Relaxed surfaces of Cu2Ti6O13 (C2/m)

Miller indices refer to the conventional cell with roughly a = 15.6 Å, b = 3.8 Å, c = 9.2 Å, beta = 99.8°. A slab's termination, or an adsorbate's site, needn't be the most stable one. Unless it was free, the lattice is the bulk crystal's, which may come from another functional.

A (110) slab with CO added as an adsorbate (1 C, 6 Cu, 40 O and 18 Ti atoms), relaxed in r2SCAN+U with the first 21 atoms held:
65
Lattice="8.0711 0 0 -1.4198 9.1597 0 0 0 24.5427" pbc="T T F"
O 2.702 1.222 6.123
O 3.147 4.005 6.361
O 5.491 0.68 6.583
Ti 4.238 2.04 6.643
O 5.569 3.579 6.583
O 3.586 6.953 6.604
O 5.992 6.508 6.825
Ti 4.621 5.218 6.878
Cu 7.264 3.226 7.131
Ti 5.025 8.321 7.136
O -1.326 9.103 7.274
Cu -0.426 5.983 7.366
Ti 1.65 0.777 7.632
O 0.864 2.667 7.593
O 1.308 5.641 7.85
Ti 2.115 3.951 7.909
O 1.392 8.43 7.959
Ti 2.51 7.122 8.183
O 3.499 2.252 8.317
O 3.889 5.17 8.547
O 4.292 8.105 8.764
O 1.661 0.99 9.644
O 2.155 3.84 9.912
Ti 3.35 1.899 10.229
O 2.577 6.84 10.161
O 4.502 0.604 10.485
Ti 3.783 5.067 10.524
O 4.553 3.392 10.698
Ti 4.166 8.228 10.765
Cu 6.3 3.068 10.896
O 4.999 6.377 10.887
O 5.776 9.023 11.021
O -0.09 2.517 11.13
Cu 6.69 5.834 11.058
Ti 0.733 0.666 11.277
O 0.358 5.508 11.317
Ti 1.116 3.829 11.51
O 0.404 8.293 11.562
Ti 1.552 6.998 11.813
O 2.334 2.062 11.887
O 2.75 5.052 12.129
O 3.244 7.904 12.408
O 0.596 0.803 13.271
O 1.004 3.727 13.484
O 1.382 6.647 13.72
Ti 2.408 1.796 13.858
O 3.498 0.472 14.101
Ti 2.772 4.916 14.132
O 3.596 3.252 14.225
Ti 3.24 8.117 14.412
O 4.013 6.217 14.476
O 4.79 8.942 14.794
Ti 7.93 0.585 14.891
Cu 5.68 5.715 14.983
Ti 0.247 3.656 15.145
O 6.921 2.418 15.167
O 1.283 1.953 15.437
Ti 0.648 6.85 15.389
O -0.614 8.216 15.437
O -0.698 5.306 15.472
Cu 5.154 3.067 15.58
O 1.725 4.891 15.673
O 2.171 7.676 15.921
C 4.459 3.438 17.199
O 4.065 3.688 18.234

A (110) slab with CO added as an adsorbate (1 C, 6 Cu, 40 O and 18 Ti atoms), relaxed in r2SCAN+U with the first 21 atoms held:
65
Lattice="8.0711 0 0 -1.4198 9.1597 0 0 0 24.5427" pbc="T T F"
O 2.702 1.222 6.123
O 3.147 4.005 6.361
O 5.491 0.68 6.583
Ti 4.238 2.04 6.643
O 5.569 3.579 6.583
O 3.586 6.953 6.604
O 5.992 6.508 6.825
Ti 4.621 5.218 6.878
Cu 7.264 3.226 7.131
Ti 5.025 8.321 7.136
O -1.326 9.103 7.274
Cu -0.426 5.983 7.366
Ti 1.65 0.777 7.632
O 0.864 2.667 7.593
O 1.308 5.641 7.85
Ti 2.115 3.951 7.909
O 1.392 8.43 7.959
Ti 2.51 7.122 8.183
O 3.499 2.252 8.317
O 3.889 5.17 8.547
O 4.292 8.105 8.764
O 1.657 0.992 9.645
O 2.156 3.837 9.913
Ti 3.344 1.898 10.231
O 2.578 6.839 10.158
O 4.497 0.604 10.488
Ti 3.787 5.067 10.52
O 4.55 3.39 10.708
Ti 4.168 8.229 10.766
Cu 6.292 3.061 10.927
O 5.002 6.378 10.877
Cu 6.695 5.835 11.032
O 5.776 9.028 11.022
O -0.095 2.515 11.142
Ti 0.733 0.667 11.28
O 0.361 5.508 11.305
Ti 1.115 3.828 11.514
O 0.404 8.292 11.554
Ti 1.552 6.997 11.803
O 2.328 2.061 11.888
O 2.752 5.056 12.127
O 3.25 7.897 12.405
O 0.609 0.782 13.282
O 0.987 3.731 13.481
O 1.387 6.639 13.71
Ti 2.387 1.772 13.868
O 3.508 0.469 14.099
Ti 2.778 4.974 14.118
O 3.577 3.271 14.226
Ti 3.259 8.095 14.416
O 4.04 6.205 14.478
Cu 5.275 2.837 14.743
O 4.794 8.95 14.793
Ti 7.95 0.57 14.914
Ti 0.243 3.707 15.142
O 6.958 2.385 15.236
O 1.291 1.946 15.434
O -0.737 5.317 15.4
Ti 0.639 6.836 15.381
O -0.603 8.211 15.477
O 1.707 4.913 15.673
Cu 5.434 5.393 15.743
O 2.177 7.655 15.911
C 4.616 4.926 17.281
O 4.119 4.585 18.243

A (110) slab with CO added as an adsorbate (1 C, 6 Cu, 40 O and 18 Ti atoms), relaxed in r2SCAN+U with the first 21 atoms held:
65
Lattice="8.0711 0 0 -1.4198 9.1597 0 0 0 24.5427" pbc="T T F"
O 2.702 1.222 6.123
O 3.147 4.005 6.361
O 5.491 0.68 6.583
Ti 4.238 2.04 6.643
O 5.569 3.579 6.583
O 3.586 6.953 6.604
O 5.992 6.508 6.825
Ti 4.621 5.218 6.878
Cu 7.264 3.226 7.131
Ti 5.025 8.321 7.136
O -1.326 9.103 7.274
Cu -0.426 5.983 7.366
Ti 1.65 0.777 7.632
O 0.864 2.667 7.593
O 1.308 5.641 7.85
Ti 2.115 3.951 7.909
O 1.392 8.43 7.959
Ti 2.51 7.122 8.183
O 3.499 2.252 8.317
O 3.889 5.17 8.547
O 4.292 8.105 8.764
O 1.661 0.99 9.644
O 2.155 3.839 9.912
Ti 3.35 1.899 10.229
O 2.577 6.839 10.161
O 4.501 0.604 10.484
Ti 3.785 5.066 10.523
O 4.555 3.392 10.695
Ti 4.167 8.229 10.764
Cu 6.302 3.067 10.893
O 5 6.379 10.886
O 5.779 9.025 11.017
O -0.09 2.517 11.133
Cu 6.691 5.836 11.059
Ti 0.734 0.666 11.277
O 0.358 5.508 11.319
Ti 1.117 3.829 11.511
O 0.405 8.292 11.559
Ti 1.554 6.997 11.813
O 2.335 2.061 11.885
O 2.752 5.052 12.128
O 3.246 7.904 12.407
O 0.599 0.799 13.271
O 1.006 3.724 13.484
O 1.384 6.645 13.719
Ti 2.412 1.796 13.858
O 3.51 0.476 14.104
Ti 2.776 4.917 14.131
O 3.6 3.253 14.224
Ti 3.246 8.118 14.411
O 4.017 6.216 14.473
O 4.797 8.941 14.794
Ti 7.94 0.58 14.894
Cu 5.68 5.707 14.986
Ti 0.251 3.657 15.148
O 6.932 2.413 15.177
O 1.292 1.95 15.437
Ti 0.656 6.847 15.39
O -0.606 8.213 15.441
O -0.696 5.303 15.468
Cu 5.149 3.016 15.586
O 1.729 4.89 15.676
O 2.178 7.674 15.919
C 4.423 3.36 17.199
O 3.987 3.611 18.216

A (110) slab with CO added as an adsorbate (1 C, 6 Cu, 40 O and 18 Ti atoms), relaxed in r2SCAN+U with the first 21 atoms held:
65
Lattice="8.0711 0 0 -1.4198 9.1597 0 0 0 24.5427" pbc="T T F"
O 2.702 1.222 6.123
O 3.147 4.005 6.361
O 5.491 0.68 6.583
Ti 4.238 2.04 6.643
O 5.569 3.579 6.583
O 3.586 6.953 6.604
O 5.992 6.508 6.825
Ti 4.621 5.218 6.878
Cu 7.264 3.226 7.131
Ti 5.025 8.321 7.136
O -1.326 9.103 7.274
Cu -0.426 5.983 7.366
Ti 1.65 0.777 7.632
O 0.864 2.667 7.593
O 1.308 5.641 7.85
Ti 2.115 3.951 7.909
O 1.392 8.43 7.959
Ti 2.51 7.122 8.183
O 3.499 2.252 8.317
O 3.889 5.17 8.547
O 4.292 8.105 8.764
O 1.658 0.991 9.645
O 2.157 3.837 9.913
Ti 3.345 1.899 10.231
O 2.578 6.839 10.157
O 4.498 0.604 10.486
Ti 3.788 5.067 10.52
O 4.551 3.39 10.708
Ti 4.169 8.23 10.766
Cu 6.294 3.062 10.927
O 5.003 6.378 10.875
Cu 6.696 5.836 11.031
O 5.777 9.028 11.022
O -0.094 2.516 11.143
Ti 0.734 0.668 11.28
O 0.362 5.509 11.306
Ti 1.116 3.829 11.514
O 0.405 8.293 11.555
Ti 1.553 6.998 11.802
O 2.329 2.061 11.889
O 2.753 5.056 12.127
O 3.251 7.898 12.404
O 0.608 0.784 13.282
O 0.989 3.731 13.48
O 1.39 6.641 13.71
Ti 2.386 1.773 13.868
O 3.508 0.469 14.098
Ti 2.781 4.973 14.119
O 3.58 3.272 14.225
Ti 3.261 8.096 14.415
O 4.044 6.203 14.477
Cu 5.278 2.852 14.748
O 4.795 8.951 14.794
Ti 7.951 0.572 14.915
Ti 0.242 3.71 15.14
O 6.958 2.39 15.235
O 1.292 1.946 15.433
O -0.735 5.321 15.395
Ti 0.64 6.839 15.38
O -0.602 8.215 15.477
O 1.708 4.912 15.674
Cu 5.436 5.408 15.749
O 2.181 7.655 15.912
C 4.625 4.986 17.305
O 4.127 4.68 18.277

A (110) slab with H2O added as an adsorbate (6 Cu, 2 H, 40 O and 18 Ti atoms), relaxed in r2SCAN+U with the first 21 atoms held:
66
Lattice="8.0711 0 0 -1.4198 9.1597 0 0 0 24.5427" pbc="T T F"
O 2.702 1.222 6.123
O 3.147 4.005 6.361
O 5.491 0.68 6.583
Ti 4.238 2.04 6.643
O 5.569 3.579 6.583
O 3.586 6.953 6.604
O 5.992 6.508 6.825
Ti 4.621 5.218 6.878
Cu 7.264 3.226 7.131
Ti 5.025 8.321 7.136
O -1.326 9.103 7.274
Cu -0.426 5.983 7.366
Ti 1.65 0.777 7.632
O 0.864 2.667 7.593
O 1.308 5.641 7.85
Ti 2.115 3.951 7.909
O 1.392 8.43 7.959
Ti 2.51 7.122 8.183
O 3.499 2.252 8.317
O 3.889 5.17 8.547
O 4.292 8.105 8.764
O 1.666 0.985 9.645
O 2.154 3.846 9.912
Ti 3.363 1.903 10.228
O 2.577 6.838 10.17
O 4.515 0.612 10.485
Ti 3.787 5.08 10.523
O 4.556 3.398 10.7
Ti 4.175 8.229 10.759
O 5.014 6.379 10.877
Cu 6.296 3.064 10.954
O 5.793 9.02 11.011
Cu 6.698 5.837 11.104
O -0.088 2.518 11.16
Ti 0.749 0.655 11.273
O 0.365 5.507 11.367
Ti 1.13 3.826 11.513
O 0.42 8.288 11.599
O 2.34 2.065 11.874
Ti 1.571 6.988 11.862
O 2.77 5.064 12.135
O 3.27 7.9 12.396
O 0.617 0.815 13.271
O 1.054 3.732 13.49
Ti 2.423 1.794 13.845
O 1.465 6.637 13.786
O 3.542 0.487 14.05
Ti 2.814 4.966 14.142
O 3.632 3.267 14.158
Ti 3.271 8.136 14.398
O 4.072 6.231 14.471
Cu 5.36 2.932 14.656
O 4.84 8.973 14.754
Ti 7.945 0.632 14.888
Cu 5.76 5.681 14.86
Ti 0.327 3.692 15.146
O 7.005 2.407 15.229
O 1.345 1.95 15.427
O -0.601 5.347 15.366
Ti 0.642 6.94 15.486
O -0.563 8.275 15.49
O 1.832 4.78 15.735
O 2.263 7.76 15.911
H 1.375 5.612 17.374
O 0.817 6.387 17.597
H 1.452 7.051 17.901

A (110) slab with H2O added as an adsorbate (6 Cu, 2 H, 40 O and 18 Ti atoms), relaxed in r2SCAN+U with the first 21 atoms held:
66
Lattice="8.0711 0 0 -1.4198 9.1597 0 0 0 24.5427" pbc="T T F"
O 2.702 1.222 6.123
O 3.147 4.005 6.361
O 5.491 0.68 6.583
Ti 4.238 2.04 6.643
O 5.569 3.579 6.583
O 3.586 6.953 6.604
O 5.992 6.508 6.825
Ti 4.621 5.218 6.878
Cu 7.264 3.226 7.131
Ti 5.025 8.321 7.136
O -1.326 9.103 7.274
Cu -0.426 5.983 7.366
Ti 1.65 0.777 7.632
O 0.864 2.667 7.593
O 1.308 5.641 7.85
Ti 2.115 3.951 7.909
O 1.392 8.43 7.959
Ti 2.51 7.122 8.183
O 3.499 2.252 8.317
O 3.889 5.17 8.547
O 4.292 8.105 8.764
O 1.66 1.002 9.642
O 2.154 3.844 9.932
Ti 3.36 1.906 10.23
O 2.578 6.826 10.154
O 4.508 0.607 10.475
Ti 3.789 5.063 10.521
O 4.568 3.391 10.699
Ti 4.184 8.232 10.756
O 5.01 6.376 10.875
Cu 6.304 3.062 10.983
O 5.788 9.033 11.016
Cu 6.694 5.826 11.114
O -0.081 2.518 11.207
Ti 0.75 0.666 11.271
O 0.361 5.49 11.389
O 0.414 8.28 11.53
Ti 1.148 3.816 11.579
Ti 1.565 6.993 11.797
O 2.354 2.064 11.89
O 2.776 5.053 12.14
O 3.262 7.907 12.383
O 0.666 0.754 13.268
O 1.084 3.703 13.571
O 1.434 6.67 13.717
Ti 2.41 1.782 13.87
O 3.561 0.492 14.057
Ti 2.8 4.942 14.14
O 3.615 3.262 14.256
O 4.048 6.242 14.437
Ti 3.282 8.133 14.382
Cu 5.358 2.898 14.657
O 4.838 8.941 14.751
Ti -0.07 0.52 14.885
Cu 5.722 5.687 14.873
O 7.018 2.36 15.154
Ti 0.238 3.681 15.262
O -0.66 5.312 15.417
Ti 0.734 6.849 15.389
O 1.354 1.836 15.46
O -0.586 8.167 15.476
O 1.784 5.002 15.702
O 2.227 7.727 15.915
H 1.056 2.56 17.315
O 0.563 3.394 17.416
H 1.252 4.064 17.546

A (110) slab (6 Cu, 39 O and 18 Ti atoms), relaxed in r2SCAN+U with the first 21 atoms held:
63
Lattice="8.0711 0 0 -1.4198 9.1597 0 0 0 24.5427" pbc="T T F"
O 2.702 1.222 6.123
O 3.147 4.005 6.361
O 5.491 0.68 6.583
Ti 4.238 2.04 6.643
O 5.569 3.579 6.583
O 3.586 6.953 6.604
O 5.992 6.508 6.825
Ti 4.621 5.218 6.878
Cu 7.264 3.226 7.131
Ti 5.025 8.321 7.136
O -1.326 9.103 7.274
Cu -0.426 5.983 7.366
Ti 1.65 0.777 7.632
O 0.864 2.667 7.593
O 1.308 5.641 7.85
Ti 2.115 3.951 7.909
O 1.392 8.43 7.959
Ti 2.51 7.122 8.183
O 3.499 2.252 8.317
O 3.889 5.17 8.547
O 4.292 8.105 8.764
O 1.659 0.991 9.645
O 2.155 3.84 9.915
Ti 3.352 1.9 10.229
O 2.577 6.837 10.159
O 4.504 0.607 10.482
Ti 3.787 5.069 10.523
O 4.554 3.392 10.705
Ti 4.172 8.231 10.765
O 5.004 6.378 10.883
Cu 6.294 3.063 10.955
O 5.782 9.028 11.023
Cu 6.691 5.833 11.085
O -0.091 2.517 11.161
Ti 0.741 0.665 11.28
O 0.36 5.504 11.336
Ti 1.126 3.827 11.522
O 0.408 8.289 11.563
Ti 1.561 6.995 11.814
O 2.336 2.059 11.884
O 2.759 5.056 12.128
O 3.254 7.904 12.399
O 0.621 0.792 13.28
O 1.025 3.726 13.497
O 1.412 6.642 13.725
Ti 2.404 1.774 13.86
O 3.521 0.465 14.084
Ti 2.799 4.945 14.134
O 3.607 3.255 14.192
O 4.049 6.229 14.45
Ti 3.265 8.119 14.412
Cu 5.34 2.912 14.677
O 4.819 8.952 14.772
Ti 7.96 0.576 14.908
Cu 5.722 5.671 14.912
O 6.993 2.388 15.219
Ti 0.293 3.678 15.166
O 1.327 1.943 15.44
Ti 0.675 6.856 15.399
O -0.655 5.317 15.462
O -0.578 8.216 15.461
O 1.768 4.89 15.683
O 2.212 7.673 15.919
